Relaxed point defects in DyPtBi (F-43m)

Each is one defect in a periodic cell, named by the atoms that it adds and removes. Nearby atoms may have rearranged, and its site needn't be the most stable one. Unless it was free, the lattice is the bulk crystal's, which may come from another functional.

One interstitial Se atom (Bi27Dy27Pt27Se), relaxed in r2SCAN with the lattice free:
82
Lattice="10.064 0 -10.064 -10.064 -10.064 0 0 10.064 -10.064" pbc="T T T"
Pt 1.676 1.684 -18.357
Pt 5.033 5.041 -18.444
Pt 8.383 8.391 -18.444
Dy 0.006 -3.348 -16.769
Bi -0.014 -0.007 -16.767
Bi 3.367 3.374 -16.767
Dy 6.708 3.354 -16.769
Bi 6.708 6.716 -16.769
Dy 3.357 0.003 -16.746
Dy -0.005 3.365 -16.746
Pt 1.67 -1.668 -15.089
Pt -1.675 1.677 -15.089
Pt 5.028 1.69 -15.089
Pt 1.683 5.035 -15.089
Pt 8.383 5.041 -15.094
Pt 5.033 8.391 -15.094
Dy -3.356 -3.348 -13.407
Bi -0.014 -3.346 -13.428
Dy 3.357 -3.325 -13.418
Bi -3.353 -0.007 -13.428
Dy -0.001 0.006 -13.415
Bi 3.348 0.012 -13.409
Dy 6.685 0.003 -13.418
Dy -3.333 3.365 -13.418
Bi 0.004 3.356 -13.409
Dy 3.354 3.361 -13.415
Bi 6.706 3.374 -13.428
Dy -0.005 6.693 -13.418
Bi 3.367 6.713 -13.428
Pt 1.676 -4.936 -11.737
Pt -1.675 -1.668 -11.744
Pt 5.028 -1.668 -11.731
Pt -4.944 1.684 -11.737
Pt 1.676 1.684 -11.737
Pt 8.296 1.684 -11.737
Pt -1.675 5.035 -11.731
Pt 5.028 5.035 -11.744
Pt 1.676 8.304 -11.737
Dy -0.005 -3.325 -10.056
Dy 6.708 -3.348 -10.067
Dy -3.333 0.003 -10.056
Bi 0.004 0.012 -10.065
Dy 3.354 0.006 -10.06
Dy -0.001 3.361 -10.06
Bi 3.348 3.356 -10.065
Dy 6.685 3.365 -10.056
Dy 3.357 6.693 -10.056
Bi -0.092 -6.612 -9.969
Bi -3.356 -3.348 -10.05
Bi 3.367 -3.346 -10.047
Bi -6.62 -0.084 -9.969
Bi 6.706 -0.007 -10.047
Bi -3.353 3.374 -10.047
Bi -0.014 6.713 -10.047
Pt -1.703 -5.001 -8.358
Pt -5.008 -1.696 -8.358
Pt 1.683 -1.668 -8.386
Pt -1.675 1.69 -8.386
Pt 5.028 1.677 -8.386
Pt 1.67 5.035 -8.386
Dy -3.356 -10.05 -6.705
Bi -3.356 -6.693 -6.705
Bi -6.7 -3.348 -6.705
Dy -3.356 -3.348 -6.705
Bi -0.011 -3.348 -6.705
Dy 3.346 -3.348 -6.705
Bi -3.356 -0.004 -6.705
Dy -0.005 0.003 -6.728
Bi 3.367 -0.007 -6.708
Bi -0.014 3.374 -6.708
Dy 3.357 3.365 -6.728
Pt -5.008 -5.001 -5.053
Pt -1.703 -1.696 -5.053
Pt 1.676 1.684 -5.117
Bi -6.62 -6.612 -3.441
Bi -3.356 -3.348 -3.361
Bi -0.092 -0.084 -3.441
Dy -6.753 -10.014 -3.308
Dy -10.022 -6.746 -3.308
Se -8.388 -8.38 -1.673
Dy -10.022 -10.014 -0.039
Dy -6.753 -6.746 -0.039
